Relaxed point defects in CaB2C2 (I4/mcm)

Each is one defect in a periodic cell, named by the atoms that it adds and removes. Nearby atoms may have rearranged, and its site needn't be the most stable one. Unless it was free, the lattice is the bulk crystal's, which may come from another functional.

One interstitial Ca atom (B32C32Ca17, charge +2), relaxed in r2SCAN:
81
Lattice="5.3454 5.3454 -7.3912 5.3454 5.3454 7.3912 5.3454 -5.3454 -7.3912" pbc="T T T"
Ca 10.645 0.004 -12.89
B 8.755 -0.739 -11.104
C 8.872 0.848 -11.096
C 11.538 1.825 -11.073
B 9.953 1.928 -11.081
Ca 8.015 -2.452 -9.242
Ca 8.014 2.452 -9.242
C 6.204 -1.827 -7.4
C 8.872 -0.849 -7.387
B 7.275 -0.739 -7.379
B 8.754 0.738 -7.379
C 7.158 0.847 -7.383
C 9.825 1.826 -7.402
B 6.076 1.927 -7.398
B 11.423 1.935 -7.408
C 6.201 3.528 -7.393
C 11.538 3.528 -7.406
C 14.213 4.492 -7.39
B 12.624 4.604 -7.384
B 6.086 -3.418 -7.346
B 9.944 3.417 -7.343
C 8.865 4.498 -7.148
B 7.251 4.579 -7.122
Ca 5.383 0.002 -5.592
Ca 10.646 -0.005 -5.593
Ca 13.368 2.714 -5.594
Ca 8.009 -2.632 -5.498
Ca 8.022 2.631 -5.498
Ca 10.73 5.343 -5.5
B 3.432 -0.766 -3.966
C 3.52 0.847 -3.944
B 6.085 -1.936 -3.689
C 4.482 -1.816 -3.689
C 7.161 -0.853 -3.707
B 8.751 -0.741 -3.706
B 7.278 0.741 -3.708
C 8.867 0.852 -3.703
C 6.193 1.817 -3.686
C 11.546 1.816 -3.699
B 4.599 1.928 -3.748
B 9.945 1.935 -3.692
B 6.078 3.409 -3.684
B 11.422 3.418 -3.695
C 4.48 3.52 -3.69
C 9.838 3.52 -3.682
C 7.157 4.495 -3.7
C 12.504 4.497 -3.71
B 8.752 4.61 -3.702
B 7.278 6.081 -3.701
B 12.621 6.084 -3.712
C 8.873 6.196 -3.694
C 11.55 7.171 -3.691
B 9.953 7.281 -3.681
Ca 2.661 -0.001 -1.85
Ca 5.552 0 -1.851
Ca 10.476 -0.001 -1.851
Ca 8.015 2.693 -1.852
Ca 5.356 5.345 -1.851
Ca 10.673 5.345 -1.851
Ca 8.014 7.997 -1.85
B 8.752 0.74 0.005
C 7.162 0.852 0.005
C 4.483 1.816 -0.011
C 9.837 1.816 -0.021
B 6.086 1.936 -0.012
B 4.608 3.418 -0.011
B 9.952 3.409 -0.021
C 6.193 3.52 -0.021
C 8.873 4.493 -0.008
B 7.278 4.609 -0.002
B 8.752 6.08 -0.001
C 7.157 6.196 -0.002
C 9.837 7.17 -0.021
B 9.945 8.755 -0.01
C 1.819 0.846 0.248
B 3.433 0.766 0.266
Ca 8.009 2.631 1.797
C 7.164 4.498 3.443
B 7.252 6.111 3.422
B 6.085 3.417 3.645
C 4.491 3.528 3.712

One interstitial B atom (B33C32Ca16, charge +3), loosely relaxed in r2SCAN:
81
Lattice="5.3454 5.3454 -7.3912 5.3454 5.3454 7.3912 5.3454 -5.3454 -7.3912" pbc="T T T"
C 11.546 1.815 -11.158
B 8.746 -0.743 -11.124
C 8.878 0.841 -11.143
B 9.958 1.922 -11.131
Ca 8.019 -2.489 -9.24
Ca 8.019 2.484 -9.244
C 8.838 4.523 -7.882
B 6.073 -3.405 -7.569
B 9.958 3.406 -7.578
B 7.238 4.571 -7.595
C 6.218 -1.844 -7.403
B 7.285 -0.742 -7.356
B 8.744 0.744 -7.359
C 9.811 1.846 -7.404
B 6.072 1.923 -7.352
B 11.414 1.945 -7.378
C 6.191 3.517 -7.372
C 11.524 3.546 -7.402
C 14.207 4.484 -7.352
B 12.62 4.615 -7.363
C 8.877 -0.841 -7.342
C 7.152 0.842 -7.339
Ca 5.349 -0.02 -5.552
Ca 13.335 2.671 -5.56
Ca 10.685 0.02 -5.55
Ca 7.994 2.673 -5.532
Ca 5.343 5.327 -5.541
Ca 10.696 5.366 -5.541
C 9.83 3.529 -3.761
C 12.5 4.503 -3.752
B 6.093 -1.943 -3.74
C 4.494 -1.829 -3.722
C 7.168 -0.861 -3.742
B 8.755 -0.731 -3.724
B 7.275 0.731 -3.729
C 8.862 0.861 -3.74
C 6.178 1.799 -3.693
C 11.538 1.829 -3.721
B 9.938 1.942 -3.738
B 6.068 3.4 -3.712
B 11.419 3.423 -3.743
C 4.465 3.498 -3.687
C 7.15 4.486 -3.71
B 8.753 4.607 -3.715
B 7.276 6.081 -3.719
B 12.632 6.088 -3.733
C 8.878 6.201 -3.708
C 11.564 7.188 -3.688
B 9.961 7.288 -3.713
B 3.444 -0.778 -3.497
B 4.612 1.938 -3.51
C 3.491 0.821 -3.211
Ca 5.527 0.003 -1.851
Ca 10.498 0 -1.852
Ca 8.016 2.69 -1.851
Ca 5.349 5.346 -1.852
Ca 10.67 5.346 -1.852
Ca 8.018 7.997 -1.852
B 2.68 -0.002 -1.849
C 1.845 0.823 -0.48
B 3.444 0.777 -0.203
B 8.754 0.731 0.024
C 7.168 0.862 0.041
C 4.493 1.83 0.019
C 9.851 1.8 -0.014
B 6.091 1.942 0.038
B 4.612 3.424 0.04
B 9.96 3.401 0.009
C 8.878 4.488 0.003
B 7.276 4.609 0.018
B 8.753 6.082 0.014
C 7.15 6.204 0.006
B 9.938 8.749 0.036
C 6.2 3.529 0.066
C 9.83 7.161 0.062
Ca 8.029 2.671 1.831
Ca 2.684 2.673 1.858
C 4.504 3.543 3.705
B 6.071 3.404 3.87
B 7.237 6.117 3.896
C 7.191 4.52 4.173

C in place of one Ca atom (B32C33Ca15, charge +2), loosely relaxed in r2SCAN:
80
Lattice="5.3454 5.3454 -7.3912 5.3454 5.3454 7.3912 5.3454 -5.3454 -7.3912" pbc="T T T"
C 11.361 1.614 -11.854
B 9.798 1.933 -11.151
B 8.747 -0.741 -11.073
C 8.817 0.84 -10.95
Ca 8.002 2.652 -9.206
C 6.234 -1.845 -7.377
C 8.902 -0.875 -7.422
B 7.316 -0.732 -7.419
B 8.789 0.724 -7.387
C 7.189 0.831 -7.394
C 9.872 1.804 -7.365
B 6.111 1.923 -7.431
B 11.468 1.913 -7.402
B 9.982 3.387 -7.378
C 6.229 3.499 -7.448
C 11.587 3.515 -7.409
C 8.897 4.467 -7.424
C 14.263 4.465 -7.438
B 7.296 4.593 -7.406
B 12.675 4.596 -7.423
B 6.28 -3.397 -7.312
C 5.449 -3.746 -5.691
Ca 5.335 0.103 -5.563
Ca 7.98 2.691 -5.552
Ca 10.691 5.326 -5.543
B 7.242 5.949 -3.966
B 5.967 -1.87 -3.89
C 7.137 -0.952 -3.776
C 8.79 6.209 -3.761
C 4.457 -1.862 -3.713
B 8.734 -0.765 -3.717
B 3.369 -0.741 -3.666
B 7.26 0.712 -3.699
C 3.502 0.822 -3.687
C 8.833 0.819 -3.663
C 6.174 1.779 -3.684
C 11.51 1.803 -3.713
B 4.577 1.917 -3.66
B 9.914 1.915 -3.685
B 6.023 3.392 -3.7
B 11.406 3.393 -3.713
C 9.795 3.518 -3.685
C 12.489 4.469 -3.685
B 8.704 4.599 -3.669
C 11.493 7.136 -3.665
B 9.903 7.263 -3.722
C 4.464 3.495 -3.641
C 7.115 4.461 -3.647
B 12.575 6.058 -3.604
Ca 2.679 2.665 -1.886
Ca 7.951 2.67 -1.888
Ca 10.665 5.313 -1.853
Ca 5.38 -0.032 -1.844
Ca 5.334 5.285 -1.849
Ca 8.079 8.013 -1.804
B 3.476 0.707 -0.092
C 1.887 0.835 -0.113
C 4.542 1.792 -0.036
B 6.131 1.92 0.022
B 4.636 3.389 -0.041
C 6.226 3.507 0.001
B 7.305 4.579 0.012
B 8.78 6.058 -0.014
C 7.201 6.164 -0.039
C 9.86 7.135 -0.022
B 10.01 8.744 0.004
C 7.234 0.861 0.058
C 8.902 4.412 0.054
B 8.787 0.615 0.236
B 10.038 3.427 0.176
C 9.94 1.724 0.645
Ca 2.792 2.689 1.796
Ca 5.346 5.339 1.844
Ca 7.894 2.686 1.906
Ca 8.063 8.035 1.853
B 6.05 3.388 3.739
C 4.461 3.506 3.7
C 7.131 4.467 3.722
B 7.247 6.068 3.696
Ca 5.35 5.289 5.547

C in place of one Ca atom (B32C33Ca15, charge -2), loosely relaxed in r2SCAN:
80
Lattice="5.3454 5.3454 -7.3912 5.3454 5.3454 7.3912 5.3454 -5.3454 -7.3912" pbc="T T T"
C 11.468 1.786 -11.861
B 8.77 -0.769 -11.1
C 8.857 0.815 -11.065
B 9.899 1.914 -11.119
C 11.464 1.831 -10.438
Ca 8.032 2.673 -9.264
B 6.072 -3.461 -7.474
C 6.201 -1.852 -7.461
C 6.206 3.49 -7.504
C 14.216 4.468 -7.478
B 7.257 4.6 -7.454
C 8.875 -0.882 -7.406
B 7.272 -0.772 -7.42
B 8.759 0.717 -7.386
C 7.167 0.821 -7.403
C 9.835 1.794 -7.351
B 6.092 1.912 -7.435
B 9.948 3.386 -7.371
C 11.546 3.495 -7.356
C 8.867 4.462 -7.422
B 12.632 4.571 -7.415
B 11.433 1.902 -7.346
Ca 5.331 -0.039 -5.577
Ca 7.937 2.714 -5.565
Ca 10.685 5.326 -5.571
C 11.524 1.811 -3.752
B 7.19 6.079 -3.766
B 6.043 -1.95 -3.748
C 4.446 -1.829 -3.748
C 7.165 -0.91 -3.743
B 3.39 -0.762 -3.743
B 8.746 -0.776 -3.739
B 7.265 0.71 -3.741
C 3.509 0.83 -3.73
C 8.855 0.828 -3.743
C 6.185 1.783 -3.719
B 4.59 1.899 -3.684
B 9.918 1.922 -3.735
B 6.048 3.412 -3.719
B 11.413 3.397 -3.736
C 9.8 3.519 -3.73
C 7.12 4.482 -3.679
C 12.501 4.466 -3.718
B 8.704 4.605 -3.701
B 12.614 6.063 -3.705
C 8.816 6.207 -3.733
C 11.53 7.135 -3.723
B 9.92 7.255 -3.739
C 4.475 3.483 -3.641
Ca 5.325 -0.055 -1.873
Ca 7.999 2.647 -1.882
Ca 2.676 2.653 -1.886
Ca 10.675 5.329 -1.883
Ca 5.354 5.231 -1.81
Ca 8.065 7.984 -1.804
C 1.833 0.829 -0.172
C 9.835 1.804 -0.153
B 3.407 0.712 -0.082
B 9.951 3.379 -0.08
B 8.786 0.703 -0.043
C 7.174 0.821 -0.023
C 4.5 1.789 -0.029
B 6.094 1.894 -0.008
B 4.613 3.383 -0.014
C 6.209 3.488 0.016
C 8.876 4.468 0.003
B 7.286 4.575 0.035
B 8.762 6.064 0.025
C 9.84 7.146 -0.004
B 9.975 8.76 -0.018
C 7.167 6.167 0.065
Ca 2.693 2.61 1.727
Ca 8.076 2.599 1.816
Ca 5.328 5.32 1.848
Ca 8.073 8.054 1.836
C 7.134 4.473 3.649
B 6.073 3.388 3.658
C 4.478 3.498 3.65
B 7.255 6.07 3.654
Ca 5.324 5.317 5.55

C in place of one Ca atom (B32C33Ca15, charge -4), loosely relaxed in r2SCAN:
80
Lattice="5.3454 5.3454 -7.3912 5.3454 5.3454 7.3912 5.3454 -5.3454 -7.3912" pbc="T T T"
C 8.866 0.718 -11.874
B 8.806 -0.73 -11.103
B 9.895 1.789 -11.143
C 11.528 1.763 -11.045
C 8.803 0.761 -10.352
Ca 8.046 -2.64 -9.276
Ca 8.019 2.691 -9.224
C 14.218 4.488 -7.555
C 6.215 3.518 -7.472
B 12.645 4.597 -7.475
B 6.08 -3.436 -7.444
C 6.214 -1.828 -7.406
B 6.103 1.934 -7.399
B 11.446 1.934 -7.354
B 9.957 3.413 -7.35
C 11.557 3.524 -7.387
C 8.878 4.496 -7.373
B 7.265 4.623 -7.393
C 8.885 -0.854 -7.317
B 7.293 -0.749 -7.344
B 8.772 0.741 -7.331
C 7.178 0.847 -7.327
C 9.854 1.824 -7.299
Ca 5.344 -0.02 -5.541
Ca 7.967 2.712 -5.522
Ca 13.454 2.786 -5.524
Ca 10.754 5.337 -5.532
B 6.055 -2 -3.695
C 4.454 -1.895 -3.735
C 7.135 -0.895 -3.715
B 3.411 -0.785 -3.733
B 8.757 -0.774 -3.727
B 7.273 0.704 -3.723
C 3.54 0.83 -3.723
C 8.88 0.819 -3.735
C 6.227 1.786 -3.695
C 11.559 1.797 -3.725
B 4.618 1.925 -3.672
B 9.959 1.9 -3.723
B 6.089 3.402 -3.686
B 11.455 3.397 -3.725
C 9.845 3.501 -3.716
C 12.507 4.456 -3.714
B 8.767 4.573 -3.674
B 7.262 6.042 -3.708
B 12.685 6.079 -3.729
C 8.888 6.178 -3.705
C 11.565 7.181 -3.743
B 9.971 7.26 -3.731
C 4.528 3.482 -3.612
C 7.191 4.455 -3.625
Ca 5.34 -0.016 -1.88
Ca 8.027 2.647 -1.89
Ca 5.409 5.311 -1.855
Ca 10.761 5.346 -1.897
Ca 8.024 7.999 -1.886
C 9.847 1.834 -0.17
B 8.792 0.727 -0.082
C 7.179 0.849 -0.076
C 1.84 0.857 -0.101
B 9.964 3.409 -0.075
B 9.976 8.784 -0.051
B 3.421 0.746 -0.03
C 4.508 1.82 0.007
B 6.101 1.919 -0.014
B 4.618 3.414 0.026
C 6.214 3.521 0.012
C 8.891 4.503 -0.022
B 7.295 4.605 -0.001
B 8.778 6.095 -0.002
C 7.183 6.197 0.013
C 9.853 7.177 -0.004
Ca 8.041 2.66 1.779
Ca 2.616 2.604 1.852
Ca 5.37 5.328 1.865
C 4.481 3.512 3.65
B 6.097 3.395 3.654
C 7.169 4.481 3.661
B 7.295 6.076 3.66
Ca 5.362 5.33 5.543

C in place of one Ca atom (B32C33Ca15, charge +1, atomic moments summing to 0.6 μB), relaxed in r2SCAN:
80
Lattice="5.3454 5.3454 -7.3912 5.3454 5.3454 7.3912 5.3454 -5.3454 -7.3912" pbc="T T T"
C 11.346 1.648 -11.823
B 9.829 1.898 -11.155
B 8.739 -0.749 -11.063
C 8.808 0.829 -10.949
Ca 8.018 2.641 -9.216
C 6.23 3.499 -7.464
C 6.227 -1.83 -7.402
C 8.895 -0.876 -7.419
B 7.303 -0.737 -7.417
B 8.786 0.724 -7.383
C 7.189 0.837 -7.391
C 9.873 1.796 -7.357
B 6.112 1.924 -7.436
B 11.47 1.91 -7.396
B 9.988 3.379 -7.381
C 11.593 3.511 -7.398
C 8.911 4.454 -7.438
C 14.266 4.48 -7.412
B 7.308 4.583 -7.438
B 12.676 4.598 -7.416
B 6.284 -3.415 -7.244
C 5.613 -3.656 -5.79
Ca 5.339 0.084 -5.568
Ca 7.974 2.695 -5.558
Ca 10.686 5.324 -5.548
B 7.224 5.978 -3.951
B 5.985 -1.904 -3.908
C 7.133 -0.939 -3.772
C 8.785 6.21 -3.752
C 4.462 -1.875 -3.719
B 3.377 -0.754 -3.673
B 8.73 -0.764 -3.712
B 7.252 0.71 -3.691
C 3.503 0.816 -3.693
C 8.831 0.822 -3.657
C 6.173 1.784 -3.68
C 11.509 1.799 -3.711
B 4.575 1.911 -3.654
B 9.911 1.913 -3.683
B 6.02 3.397 -3.688
B 11.398 3.391 -3.715
C 9.788 3.516 -3.688
C 12.479 4.466 -3.695
B 8.698 4.603 -3.663
C 11.488 7.135 -3.667
B 9.899 7.264 -3.72
C 4.457 3.489 -3.619
C 7.109 4.472 -3.642
B 12.571 6.057 -3.618
Ca 2.658 2.658 -1.864
Ca 7.953 2.67 -1.882
Ca 5.323 5.291 -1.856
Ca 10.668 5.31 -1.854
Ca 5.378 -0.049 -1.847
Ca 8.077 8.02 -1.796
C 1.901 0.808 -0.156
B 3.475 0.699 -0.098
C 4.537 1.79 -0.038
B 6.125 1.918 0.02
B 4.629 3.388 -0.035
C 6.221 3.508 0.005
C 8.899 4.42 0.036
B 7.302 4.577 0.004
B 8.784 6.056 -0.024
C 7.2 6.165 -0.041
C 9.86 7.139 -0.025
B 10.01 8.754 0.007
C 7.228 0.858 0.053
B 10.021 3.4 0.16
B 8.793 0.65 0.268
C 9.907 1.757 0.647
Ca 2.761 2.693 1.802
Ca 5.342 5.335 1.845
Ca 7.904 2.686 1.908
Ca 8.065 8.036 1.854
B 6.048 3.388 3.743
C 4.458 3.508 3.707
C 7.132 4.464 3.723
B 7.247 6.063 3.7
Ca 5.347 5.307 5.57

C in place of one Ca atom (B32C33Ca15, charge -1, atomic moments summing to 0.5 μB), loosely relaxed in r2SCAN:
80
Lattice="5.3454 5.3454 -7.3912 5.3454 5.3454 7.3912 5.3454 -5.3454 -7.3912" pbc="T T T"
C 11.46 1.778 -11.846
B 8.765 -0.77 -11.094
C 8.845 0.816 -11.065
B 9.872 1.909 -11.128
C 11.458 1.83 -10.456
Ca 8.026 2.648 -9.242
B 6.072 -3.461 -7.477
C 6.202 -1.852 -7.461
C 6.205 3.492 -7.506
C 14.216 4.47 -7.478
B 7.259 4.6 -7.455
C 8.876 -0.88 -7.4
B 7.273 -0.771 -7.421
B 8.757 0.719 -7.385
C 7.164 0.82 -7.406
C 9.834 1.794 -7.351
B 6.091 1.915 -7.437
B 9.946 3.386 -7.38
C 11.544 3.495 -7.358
C 8.87 4.465 -7.437
B 12.631 4.573 -7.414
B 11.433 1.903 -7.349
Ca 5.345 -0.023 -5.595
Ca 7.938 2.718 -5.574
Ca 10.683 5.321 -5.581
C 4.459 -1.843 -3.751
C 11.523 1.805 -3.754
B 7.222 6.048 -3.771
B 6.043 -1.92 -3.747
C 7.161 -0.902 -3.743
B 3.387 -0.76 -3.74
B 8.748 -0.773 -3.736
B 7.267 0.719 -3.739
C 3.514 0.824 -3.73
C 8.852 0.825 -3.742
C 6.188 1.791 -3.719
B 4.591 1.902 -3.686
B 9.926 1.915 -3.735
B 6.042 3.412 -3.716
B 11.412 3.391 -3.74
C 9.808 3.516 -3.728
C 7.124 4.478 -3.665
C 12.501 4.468 -3.717
B 8.713 4.597 -3.699
B 12.601 6.058 -3.706
C 8.818 6.202 -3.737
C 11.521 7.135 -3.725
B 9.917 7.261 -3.737
C 4.471 3.482 -3.627
Ca 5.34 -0.039 -1.855
Ca 2.668 2.642 -1.881
Ca 8.011 2.645 -1.872
Ca 10.669 5.325 -1.87
Ca 5.335 5.249 -1.796
Ca 8.069 7.992 -1.783
C 1.832 0.827 -0.17
C 9.835 1.806 -0.156
B 3.407 0.715 -0.087
B 9.95 3.379 -0.074
B 8.787 0.701 -0.047
C 7.172 0.821 -0.015
C 4.501 1.79 -0.03
B 6.096 1.898 -0.008
B 4.611 3.382 -0.012
C 6.208 3.492 0.012
C 8.878 4.47 0.012
B 7.287 4.577 0.03
B 8.762 6.066 0.025
C 9.84 7.149 -0.003
B 9.976 8.762 -0.016
C 7.167 6.168 0.06
Ca 2.697 2.623 1.707
Ca 8.061 2.592 1.788
Ca 5.337 5.316 1.84
Ca 8.07 8.051 1.831
B 6.073 3.384 3.658
C 4.478 3.499 3.652
C 7.145 4.467 3.651
B 7.26 6.064 3.654
Ca 5.327 5.321 5.558

C in place of one Ca atom (B32C33Ca15, charge -3, atomic moments summing to 0.5 μB), loosely relaxed in r2SCAN:
80
Lattice="5.3454 5.3454 -7.3912 5.3454 5.3454 7.3912 5.3454 -5.3454 -7.3912" pbc="T T T"
C 8.891 0.737 -11.858
B 8.788 -0.756 -11.106
B 9.917 1.817 -11.143
C 11.534 1.772 -11.046
C 8.825 0.765 -10.383
Ca 8.031 -2.65 -9.263
Ca 8.034 2.705 -9.2
C 6.211 3.52 -7.473
C 14.22 4.488 -7.55
B 12.645 4.598 -7.464
B 6.08 -3.437 -7.436
C 6.214 -1.828 -7.406
B 7.292 -0.749 -7.35
B 6.103 1.936 -7.403
B 11.444 1.933 -7.358
C 11.557 3.524 -7.385
C 8.88 4.496 -7.375
B 7.265 4.622 -7.394
C 8.885 -0.855 -7.321
B 8.77 0.741 -7.333
C 7.176 0.847 -7.332
C 9.851 1.823 -7.302
B 9.958 3.414 -7.35
Ca 5.34 -0.024 -5.551
Ca 7.967 2.721 -5.529
Ca 13.433 2.754 -5.547
Ca 10.739 5.329 -5.544
B 6.062 -1.994 -3.695
C 4.459 -1.887 -3.728
C 7.144 -0.889 -3.723
B 3.412 -0.785 -3.73
B 8.762 -0.774 -3.725
B 7.273 0.707 -3.723
C 3.539 0.831 -3.722
C 8.879 0.818 -3.731
C 6.217 1.794 -3.7
C 11.559 1.799 -3.728
B 4.617 1.918 -3.684
B 9.957 1.902 -3.718
B 6.089 3.411 -3.692
B 11.447 3.394 -3.726
C 9.841 3.5 -3.716
C 12.504 4.454 -3.72
B 8.767 4.576 -3.678
B 7.263 6.043 -3.706
B 12.66 6.059 -3.726
C 8.887 6.176 -3.704
C 11.572 7.165 -3.736
B 9.971 7.253 -3.728
C 4.522 3.494 -3.637
C 7.187 4.462 -3.628
Ca 5.338 -0.025 -1.87
Ca 8.027 2.654 -1.887
Ca 10.741 5.337 -1.881
Ca 8.026 7.993 -1.879
Ca 5.41 5.326 -1.834
C 9.848 1.831 -0.166
B 8.791 0.726 -0.079
C 7.18 0.849 -0.07
C 1.839 0.855 -0.093
B 9.964 3.405 -0.075
B 3.419 0.746 -0.033
C 4.509 1.82 -0.006
B 6.103 1.922 -0.015
B 4.616 3.412 0.021
C 6.214 3.522 0.016
C 8.89 4.501 -0.019
B 7.297 4.604 0.002
B 8.777 6.094 -0.001
C 7.181 6.198 0.015
C 9.852 7.174 -0.003
B 9.974 8.782 -0.041
Ca 2.619 2.599 1.844
Ca 8.059 2.671 1.761
Ca 5.371 5.332 1.859
B 6.101 3.395 3.66
C 4.493 3.504 3.655
C 7.17 4.48 3.659
B 7.292 6.076 3.663
Ca 5.373 5.331 5.555

Ca in place of one C atom (B32C31Ca17, charge +2), loosely relaxed in r2SCAN:
80
Lattice="5.3454 5.3454 -7.3912 5.3454 5.3454 7.3912 5.3454 -5.3454 -7.3912" pbc="T T T"
B 8.767 -0.74 -11.122
C 8.869 0.845 -11.085
C 11.54 1.814 -11.091
B 9.951 1.93 -11.084
Ca 13.343 2.655 -9.255
Ca 8.03 2.704 -9.244
B 7.45 -0.564 -7.821
C 8.922 -0.848 -7.405
B 8.752 0.733 -7.365
C 7.161 0.897 -7.387
C 9.823 1.818 -7.402
B 11.441 1.898 -7.388
B 6.097 1.978 -7.355
B 9.913 3.421 -7.389
C 11.508 3.485 -7.395
C 6.177 3.569 -7.352
C 14.169 4.434 -7.439
C 8.828 4.543 -7.388
B 12.572 4.558 -7.43
B 7.247 4.661 -7.369
B 5.873 -3.481 -7.004
Ca 10.665 5.37 -5.573
Ca 8.014 -2.613 -5.544
Ca 5.41 -0.006 -5.535
Ca 8.027 2.686 -5.529
Ca 5.332 5.245 -5.46
B 11.455 3.432 -3.925
C 11.55 1.833 -3.787
B 4.636 1.923 -3.751
C 9.849 3.529 -3.777
C 12.516 4.491 -3.774
B 9.94 7.306 -3.759
B 6.08 -1.939 -3.709
C 4.485 -1.828 -3.698
C 7.159 -0.858 -3.71
B 3.417 -0.738 -3.702
B 8.75 -0.737 -3.688
B 7.286 0.733 -3.684
C 3.547 0.849 -3.723
C 6.217 1.82 -3.713
B 9.943 1.922 -3.726
B 6.107 3.406 -3.682
C 4.511 3.525 -3.723
C 7.182 4.495 -3.654
B 8.773 4.622 -3.695
B 7.281 6.088 -3.698
B 12.63 6.091 -3.726
C 8.875 6.215 -3.721
C 11.549 7.183 -3.732
C 8.87 0.847 -3.645
Ca 5.325 -0.019 -1.865
Ca 3.026 2.696 -1.888
Ca 10.704 5.715 -1.889
Ca 7.941 2.646 -1.837
Ca 5.378 5.354 -1.845
Ca 11.069 3.049 -1.643
B 8.646 0.63 0.047
B 3.375 0.793 0.049
C 7.098 0.799 -0.044
B 6.067 1.913 0.011
B 4.65 3.426 0.029
C 6.243 3.506 0.019
B 7.331 4.571 0.025
C 7.206 6.156 0.021
B 9.933 8.745 0.015
C 1.749 0.974 0.072
C 4.482 1.845 0.056
C 8.986 4.421 0.084
B 8.806 6.044 0.06
C 9.857 7.157 0.053
C 9.72 1.705 0.279
B 9.886 3.207 0.391
Ca 8.044 7.994 1.817
Ca 7.92 2.656 1.927
Ca 5.362 5.352 1.856
B 6.081 3.431 3.7
C 4.49 3.537 3.678
C 7.163 4.51 3.724
B 7.297 6.097 3.687
Ca 5.324 5.252 5.545

Ca in place of one C atom (B32C31Ca17, charge +4), loosely relaxed in r2SCAN:
80
Lattice="5.3454 5.3454 -7.3912 5.3454 5.3454 7.3912 5.3454 -5.3454 -7.3912" pbc="T T T"
B 8.767 -0.735 -11.058
C 11.542 1.82 -11.108
B 9.954 1.936 -11.089
C 8.869 0.848 -11.045
Ca 8.035 2.73 -9.275
Ca 13.338 2.67 -9.266
C 8.939 -0.882 -7.434
B 7.526 -0.496 -7.439
B 8.763 0.739 -7.436
C 7.133 0.911 -7.435
C 9.82 1.811 -7.403
B 11.441 1.899 -7.385
B 6.068 1.999 -7.374
B 9.916 3.418 -7.384
C 11.507 3.485 -7.385
C 6.175 3.566 -7.368
C 14.178 4.448 -7.422
C 8.832 4.53 -7.379
B 7.26 4.647 -7.372
B 12.58 4.564 -7.421
B 5.916 -3.522 -7.002
Ca 10.68 5.367 -5.574
Ca 8.033 -2.657 -5.515
Ca 5.362 0.008 -5.51
Ca 8.024 2.706 -5.518
Ca 5.313 5.238 -5.45
B 11.457 3.44 -3.87
B 4.641 1.924 -3.763
B 9.941 7.314 -3.773
B 6.078 -1.941 -3.733
C 4.486 -1.826 -3.719
C 7.165 -0.85 -3.737
B 3.416 -0.738 -3.718
B 8.75 -0.736 -3.711
B 7.284 0.733 -3.71
C 3.552 0.849 -3.737
C 8.878 0.857 -3.664
C 6.218 1.822 -3.74
C 11.559 1.838 -3.737
B 9.944 1.924 -3.727
B 6.102 3.406 -3.696
C 4.508 3.523 -3.707
C 9.852 3.54 -3.734
C 7.177 4.497 -3.67
C 12.512 4.497 -3.653
B 8.762 4.629 -3.702
B 7.28 6.088 -3.714
B 12.632 6.098 -3.672
C 8.873 6.221 -3.741
C 11.547 7.187 -3.721
Ca 3.018 2.592 -1.955
Ca 10.61 5.704 -1.964
Ca 5.34 -0.029 -1.872
Ca 7.898 2.645 -1.855
Ca 5.401 5.36 -1.877
Ca 11.017 3.011 -1.625
B 3.387 0.777 0.039
C 7.117 0.805 -0.032
C 4.492 1.831 0.009
B 6.078 1.907 -0.001
B 4.675 3.399 0.009
C 6.243 3.505 0.013
B 7.319 4.582 0.018
B 8.79 6.048 0.04
C 7.198 6.158 0.014
C 9.846 7.158 0.013
B 9.929 8.751 0.005
B 8.669 0.651 0.055
C 1.774 0.96 0.063
C 8.974 4.433 0.063
C 9.76 1.733 0.278
B 9.854 3.245 0.398
Ca 8.041 8.008 1.821
Ca 7.913 2.641 1.933
Ca 5.376 5.348 1.867
B 6.079 3.43 3.687
C 4.489 3.541 3.651
C 7.163 4.51 3.707
B 7.299 6.089 3.686
Ca 5.322 5.226 5.536

Ca in place of one C atom (B32C31Ca17, charge +6), loosely relaxed in r2SCAN:
80
Lattice="5.3454 5.3454 -7.3912 5.3454 5.3454 7.3912 5.3454 -5.3454 -7.3912" pbc="T T T"
C 11.538 1.813 -11.135
B 9.951 1.933 -11.105
B 8.755 -0.74 -11.036
C 8.864 0.844 -11.039
Ca 8.05 2.715 -9.289
Ca 13.324 2.701 -9.287
C 8.955 -0.902 -7.427
B 7.569 -0.474 -7.448
B 8.758 0.735 -7.418
C 7.11 0.907 -7.424
C 9.821 1.809 -7.392
B 11.423 1.923 -7.385
B 6.056 1.994 -7.376
B 9.951 3.405 -7.384
C 11.53 3.511 -7.381
C 6.198 3.57 -7.367
C 8.866 4.5 -7.397
C 14.222 4.494 -7.387
B 7.331 4.564 -7.392
B 12.625 4.589 -7.398
B 5.945 -3.842 -7.103
Ca 5.322 0.041 -5.473
Ca 8.048 2.699 -5.489
Ca 10.696 5.351 -5.548
Ca 5.293 5.201 -5.362
B 6.07 -1.947 -3.777
C 4.478 -1.828 -3.752
C 7.155 -0.857 -3.802
C 6.214 1.816 -3.759
B 4.638 1.923 -3.772
B 11.447 3.431 -3.794
C 8.869 6.216 -3.751
B 9.938 7.313 -3.78
B 3.408 -0.74 -3.729
B 8.741 -0.735 -3.747
B 7.282 0.725 -3.747
C 3.547 0.846 -3.746
C 8.873 0.851 -3.673
B 9.946 1.927 -3.651
B 6.095 3.397 -3.692
C 4.5 3.518 -3.698
C 7.17 4.491 -3.665
B 8.757 4.629 -3.675
B 7.277 6.082 -3.72
C 11.541 7.18 -3.708
C 11.557 1.836 -3.636
C 9.849 3.539 -3.638
C 12.506 4.492 -3.614
B 12.626 6.086 -3.648
Ca 3.034 2.576 -1.982
Ca 10.595 5.729 -1.997
Ca 5.369 -0.039 -1.893
Ca 7.874 2.632 -1.936
Ca 5.387 5.374 -1.896
Ca 11.075 3.085 -1.51
B 3.441 0.72 0.002
C 7.164 0.845 0.002
C 1.847 0.972 -0.019
C 4.508 1.81 0.007
B 6.111 1.919 0.01
B 4.692 3.382 0.012
C 6.253 3.512 0.016
C 8.985 4.527 -0.037
B 7.254 4.643 -0.006
B 8.74 6.123 -0.004
C 7.175 6.193 -0.002
C 9.831 7.188 0.001
B 9.952 8.773 0.014
B 8.715 0.684 0.087
C 9.841 1.841 0.278
B 9.487 3.276 0.286
Ca 8.022 8.022 1.846
Ca 2.718 2.647 1.913
Ca 5.37 5.371 1.897
Ca 7.869 2.618 2.033
C 4.481 3.537 3.633
B 6.068 3.423 3.693
C 7.156 4.504 3.71
B 7.298 6.083 3.716
Ca 5.311 5.208 5.457
